Relaxed structures: Pnma YAlO3(001) on R-3m NaN3(01-12)

1 cell of YAlO3(001) on 2 of NaN3(01-12), with [100] along [01-1-1]; the film is strained by +3.3% and −3.5% in the plane and +0.4% along its normal. The learned potential PET-MAD placed the film on the substrate, for up to three pairs of terminations. DFT then relaxed up to 6 Å on each side of the interface, with the rest of the substrate held and the rest of the film rigid, and the same atoms of each slab alone.

The interface (14 Al, 42 N, 14 Na, 42 O and 14 Y atoms), relaxed in r2SCAN+rVV10:
126
Lattice="0 5.4821 0 -7.1029 0 0 0 0 50.4" pbc="T T F"
N -5.342 2.361 6.689
N -1.79 2.361 6.689
N -5.337 1.232 6.981
N -1.785 1.232 6.981
Na -3.562 3.949 7.024
Na -0.01 3.949 7.024
N -5.333 0.091 7.277
N -1.782 0.091 7.277
N -3.562 3.57 9.464
N -0.011 3.57 9.464
N -3.556 2.465 9.848
N -0.004 2.465 9.848
Na -5.331 5.209 9.799
Na -1.78 5.209 9.799
N -7.1 1.359 10.235
N -3.549 1.359 10.235
N -5.327 4.715 12.24
N -1.776 4.715 12.24
Na -3.551 0.881 12.681
Na 0 0.881 12.681
N -5.327 3.622 12.681
N -1.776 3.622 12.681
N -5.327 2.528 13.122
N -1.776 2.528 13.122
N -3.551 0.383 15.093
N 0 0.383 15.093
Na -5.327 2.031 15.534
Na -1.776 2.031 15.534
N -3.551 4.772 15.534
N 0 4.772 15.534
N -3.551 3.679 15.975
N 0 3.679 15.975
N -5.327 1.534 17.945
N -1.776 1.534 17.945
N -5.327 0.44 18.386
N -1.776 0.44 18.386
Na -3.552 3.181 18.386
Na 0 3.181 18.386
N -5.327 4.829 18.827
N -1.776 4.829 18.827
N -7.1 2.65 20.787
N -3.541 2.651 20.787
Na -5.318 4.329 21.216
N -7.098 1.583 21.271
N -3.537 1.583 21.271
Na -1.766 4.308 21.283
N -7.095 0.513 21.755
N -3.535 0.513 21.755
N -5.309 3.745 23.538
N -1.76 3.588 23.668
Na -7.038 5.365 24.149
Na -3.575 5.366 24.149
N -1.755 2.549 24.196
N -5.305 2.752 24.153
N -1.751 1.496 24.726
N -5.3 1.749 24.765
O -6.889 5.183 26.358
O -3.711 5.183 26.359
O -1.748 3.591 26.923
Y -1.748 0.537 27.078
Y -5.3 0.979 27.202
Al -3.496 3.676 27.38
Al 0 3.676 27.38
O -5.299 3.277 27.5
O -3.24 1.885 28.255
O -0.255 1.885 28.255
O -3.26 4.592 28.926
O -0.235 4.592 28.926
O -5.299 0.61 29.425
Y -1.747 3.133 29.795
Al -3.522 0.75 29.857
Al -7.076 0.75 29.857
Y -5.299 3.828 29.956
O -1.748 0.903 30.296
O -6.761 2.369 30.915
O -3.836 2.369 30.916
O -6.753 5.123 31.428
O -3.845 5.123 31.427
O -1.746 3.628 32.018
Y -5.3 1.085 32.407
Y -1.747 0.416 32.521
Al -7.074 3.492 32.462
Al -3.524 3.492 32.463
O -5.301 3.356 32.907
O -3.208 1.871 33.523
O -0.287 1.866 33.519
O -3.209 4.613 33.998
O -0.286 4.606 34.001
O -5.301 0.618 34.613
Y -1.746 3.157 35
Al -7.075 0.75 35.059
Al -3.523 0.752 35.059
Y -5.298 3.827 35.113
O -1.745 0.886 35.502
O -6.76 2.377 36.112
O -3.838 2.371 36.116
O -6.76 5.117 36.596
O -3.839 5.112 36.593
O -1.746 3.628 37.207
Y -5.3 1.085 37.595
Y -1.747 0.416 37.71
Al -7.074 3.492 37.65
Al -3.524 3.492 37.652
O -5.301 3.356 38.096
O -3.201 1.867 38.694
O -0.294 1.865 38.692
O -3.197 4.615 39.175
O -0.3 4.614 39.178
O -5.299 0.598 39.812
Al -7.077 0.734 40.247
Al -3.521 0.735 40.246
Y -1.748 3.173 40.181
Y -5.3 3.832 40.344
O -1.747 0.908 40.685
O -6.803 2.373 41.228
O -3.798 2.37 41.229
O -6.818 5.046 41.787
O -3.78 5.046 41.785
Al -7.042 3.255 42.821
Al -3.554 3.254 42.821
O -1.747 3.708 42.81
Y -1.747 0.518 42.882
Y -5.298 0.95 42.892
O -5.298 3.472 43.251
O -3.389 1.661 43.727
O -0.105 1.661 43.725

The strained slab of Pnma YAlO3(001) alone (14 Al, 42 O and 14 Y atoms), relaxed in r2SCAN+rVV10:
70
Lattice="0 5.4821 0 -7.1029 0 0 0 0 30.72" pbc="T T F"
O -7.002 5.455 6.682
O -3.589 5.455 6.682
O -1.745 3.352 7.004
Y -1.744 1.085 7.215
O -5.296 3.378 7.542
Y -5.296 1.09 7.58
Al -3.456 3.895 7.562
Al -0.033 3.895 7.562
O -0.219 1.95 8.65
O -3.27 1.95 8.65
O -3.259 4.585 9.2
O -0.23 4.585 9.2
O -5.296 0.598 9.727
Y -1.744 3.152 10.128
Al -7.088 0.745 10.163
Al -3.504 0.744 10.163
Y -5.296 3.802 10.251
O -1.745 0.899 10.627
O -6.748 2.358 11.249
O -3.843 2.358 11.251
O -6.748 5.103 11.722
O -3.844 5.103 11.722
O -1.743 3.618 12.337
Y -5.297 1.076 12.725
Y -1.744 0.406 12.84
Al -7.071 3.482 12.78
Al -3.521 3.483 12.781
O -5.298 3.346 13.226
O -3.205 1.862 13.841
O -0.284 1.856 13.838
O -3.206 4.603 14.317
O -0.283 4.596 14.32
O -5.298 0.608 14.932
Y -1.743 3.147 15.319
Al -7.072 0.74 15.377
Al -3.521 0.743 15.377
Y -5.295 3.817 15.432
O -1.742 0.876 15.821
O -6.758 2.368 16.431
O -3.835 2.361 16.434
O -6.757 5.107 16.915
O -3.836 5.102 16.912
O -1.743 3.618 17.526
Y -5.297 1.076 17.914
Y -1.744 0.406 18.028
Al -7.071 3.482 17.969
Al -3.521 3.483 17.97
O -5.298 3.346 18.414
O -3.198 1.857 19.012
O -0.291 1.855 19.01
O -3.194 4.605 19.494
O -0.297 4.604 19.496
O -5.296 0.588 20.13
Y -1.746 3.163 20.499
Al -7.074 0.725 20.565
Al -3.518 0.725 20.564
Y -5.297 3.823 20.663
O -1.745 0.898 21.003
O -6.8 2.363 21.546
O -3.795 2.361 21.547
O -6.815 5.036 22.105
O -3.777 5.036 22.103
Al -7.039 3.246 23.139
Al -3.551 3.245 23.139
O -1.744 3.698 23.128
Y -1.744 0.508 23.2
Y -5.295 0.94 23.21
O -5.295 3.462 23.569
O -3.386 1.651 24.045
O -0.102 1.652 24.044

The interface (14 Al, 42 N, 14 Na, 42 O and 14 Y atoms), relaxed in r2SCAN+rVV10:
126
Lattice="0 5.4821 0 -7.1029 0 0 0 0 51.2" pbc="T T F"
N -5.342 2.361 6.82
N -1.79 2.361 6.82
N -5.337 1.232 7.112
N -1.785 1.232 7.112
Na -3.562 3.949 7.155
Na -0.01 3.949 7.155
N -5.333 0.091 7.408
N -1.782 0.091 7.408
N -3.562 3.57 9.595
N -0.011 3.57 9.595
Na -5.331 5.209 9.93
Na -1.78 5.209 9.93
N -3.556 2.465 9.979
N -0.004 2.465 9.979
N -7.1 1.359 10.366
N -3.549 1.359 10.366
N -5.327 4.715 12.371
N -1.776 4.715 12.371
Na -3.551 0.881 12.812
Na 0 0.881 12.812
N -5.327 3.622 12.812
N -1.776 3.622 12.812
N -5.327 2.528 13.253
N -1.776 2.528 13.253
N -3.551 0.383 15.223
N 0 0.383 15.223
Na -5.327 2.031 15.665
Na -1.776 2.031 15.665
N -3.551 4.772 15.665
N 0 4.772 15.665
N -3.551 3.679 16.105
N 0 3.679 16.105
N -5.327 1.534 18.076
N -1.776 1.534 18.076
N -5.327 0.44 18.517
N -1.776 0.44 18.517
Na -3.552 3.181 18.517
Na 0 3.181 18.517
N -5.327 4.829 18.958
N -1.776 4.829 18.958
N -3.586 2.717 20.998
N -7.083 2.758 20.975
N -0.022 1.638 21.32
N -3.545 1.614 21.399
Na -1.798 4.342 21.363
Na -5.324 4.398 21.414
N -0.064 0.52 21.668
N -3.504 0.514 21.802
N -1.749 3.948 23.855
N -5.42 4.119 23.995
Na -0.067 0.233 24.058
N -5.4 2.945 24.097
N -5.374 1.784 24.195
Na -3.591 0.18 24.294
N -1.772 2.884 24.332
N -1.815 1.811 24.816
O -3.615 0.437 26.547
O -6.891 2.352 26.774
O -1.787 3.921 27.168
Y -1.821 1.587 27.397
Y -5.379 1.157 27.636
Al -0.014 3.878 27.722
Al -3.427 4.459 27.666
O -5.272 4.245 27.852
O -0.26 0.193 28.552
O -3.11 0.178 28.945
O -3.261 2.918 29.03
O -0.207 3.015 29.316
O -5.28 1.482 29.841
Y -1.722 4.418 30.225
Al -7.054 1.392 30.286
Al -3.47 1.381 30.265
Y -5.242 3.801 30.276
O -1.695 1.247 30.741
O -6.731 5.225 31.292
O -3.818 5.241 31.375
O -6.706 2.492 31.835
O -3.791 2.525 31.761
O -1.704 3.985 32.425
Y -5.258 1.046 32.813
Y -1.706 1.715 32.927
Al -7.033 4.121 32.868
Al -3.482 4.121 32.869
O -5.26 4.257 33.314
O -3.167 0.26 33.929
O -0.245 0.265 33.926
O -3.168 3.001 34.405
O -0.244 3.007 34.408
O -5.26 1.514 35.019
Y -1.704 4.456 35.406
Al -7.033 1.381 35.465
Al -3.482 1.379 35.465
Y -5.257 3.786 35.52
O -1.704 1.245 35.908
O -6.719 5.236 36.519
O -3.796 5.242 36.522
O -6.718 2.496 37.002
O -3.797 2.501 37
O -1.704 3.985 37.613
Y -5.258 1.046 38.002
Y -1.706 1.715 38.116
Al -7.033 4.121 38.057
Al -3.482 4.121 38.058
O -5.26 4.257 38.502
O -3.169 0.249 39.124
O -0.253 0.262 39.101
O -3.148 2.995 39.54
O -0.251 3.017 39.643
O -5.284 1.526 40.191
Al -7.029 1.361 40.621
Al -3.488 1.385 40.633
Y -5.241 3.832 40.723
Y -1.761 4.416 40.686
O -1.68 1.253 41.09
O -6.78 5.208 41.685
O -3.743 5.356 41.761
O -3.829 2.595 41.966
O -6.721 2.529 42.413
O -1.725 3.939 43.203
Y -5.107 1.022 43.322
Y -1.52 1.431 43.314
Al -6.928 4.252 43.277
Al -3.512 3.553 43.424
O -5.107 4.242 43.756
O -7.085 0.314 44.237
O -3.377 1.996 44.363

The strained slab of Pnma YAlO3(001) alone (14 Al, 42 O and 14 Y atoms), relaxed in r2SCAN+rVV10:
70
Lattice="0 5.4821 0 -7.1029 0 0 0 0 32" pbc="T T F"
O -3.606 0.804 7.113
O -7.004 2.482 7.221
O -1.877 4.033 7.703
Al -3.466 4.733 8.034
Y -5.464 1.371 8.14
Y -1.867 1.773 8.14
Al -0.048 4.018 8.181
O -5.243 4.315 8.261
O -0.249 0.254 9.034
O -3.145 0.182 9.504
O -3.228 2.907 9.7
O -0.194 3.059 9.77
O -5.294 1.532 10.365
Y -1.732 4.433 10.743
Al -7.043 1.43 10.847
Al -3.486 1.403 10.829
Y -5.202 3.861 10.764
O -1.686 1.262 11.262
O -6.72 5.254 11.811
O -3.823 5.274 11.918
O -3.803 2.54 12.33
O -6.719 2.532 12.354
O -1.713 4.016 12.961
Y -5.267 1.076 13.35
Al -7.042 4.152 13.405
Al -3.491 4.152 13.406
Y -1.714 1.746 13.464
O -5.268 4.288 13.85
O -3.176 0.29 14.466
O -0.254 0.296 14.463
O -3.176 3.031 14.941
O -0.253 3.038 14.945
O -5.268 1.544 15.556
Y -1.713 4.487 15.943
Al -7.042 1.412 16.002
Al -3.491 1.41 16.002
Y -5.266 3.817 16.056
O -1.712 1.276 16.445
O -6.728 5.267 17.055
O -3.805 5.273 17.059
O -6.727 2.527 17.539
O -3.806 2.532 17.537
O -1.713 4.016 18.15
Y -5.267 1.076 18.538
Al -7.042 4.152 18.593
Al -3.491 4.152 18.595
Y -1.714 1.746 18.653
O -5.268 4.288 19.039
O -0.261 0.292 19.638
O -3.178 0.279 19.661
O -3.156 3.026 20.077
O -0.259 3.048 20.18
O -5.293 1.557 20.728
Al -7.038 1.391 21.158
Al -3.497 1.415 21.169
Y -1.77 4.447 21.223
Y -5.25 3.863 21.26
O -1.689 1.284 21.626
O -6.789 5.239 22.222
O -3.751 5.386 22.298
O -3.837 2.626 22.503
O -6.729 2.56 22.95
O -1.734 3.97 23.74
Al -6.937 4.282 23.814
Y -5.116 1.053 23.859
Y -1.528 1.462 23.851
Al -3.521 3.584 23.961
O -5.116 4.272 24.293
O -7.093 0.345 24.774
O -3.385 2.027 24.899
